Relaxed crystal structures

Sc3MoN4 (I-43m), relaxed in HSE06:
{"group": "I-43m", "cell": {"a": 8.834}, "sites": [["Mo", "8c", 0.1092, 0.1092, 0.1092], ["Sc", "24g", 0.3739, 0.3739, 0.1247], ["N", "8c", 0.3707, 0.3707, 0.3707], ["N", "24g", 0.1229, 0.1229, 0.3703]]}

LaN2 (C2/c), relaxed in HSE06:
{"group": "C2/c", "cell": {"a": 6.726, "b": 4.144, "c": 6.421, "beta": 103.23}, "sites": [["La", "4e", 0, 0.2177, 0.25], ["N", "8f", 0.1997, 0.3669, 0.9478]]}

LaN2 (P-1), relaxed in HSE06:
{"group": "P-1", "cell": {"a": 4.032, "b": 3.901, "c": 6.407, "alpha": 99.67, "beta": 100.7, "gamma": 62.94}, "sites": [["La", "2i", 0.7783, 0.226, 0.2397], ["N", "2i", 0.8327, 0.5708, 0.945], ["N", "2i", 0.4364, 0.1627, 0.552]]}

YSc2N3 (P-3m1), relaxed in r2SCANh:
{"group": "P-3m1", "cell": {"a": 3.274, "c": 8.019}, "sites": [["Y", "1a", 0, 0, 0], ["Sc", "2d", "1/3", "2/3", 0.3404], ["N", "1b", 0, 0, 0.5], ["N", "2d", "1/3", "2/3", 0.8198]]}

LuScN2 (R-3m), relaxed in HSE06:
{"group": "R-3m", "cell": {"a": 3.271, "c": 16.018}, "sites": [["Lu", "3a", 0, 0, 0], ["Sc", "3b", 0, 0, 0.5], ["N", "6c", 0, 0, 0.2467]]}
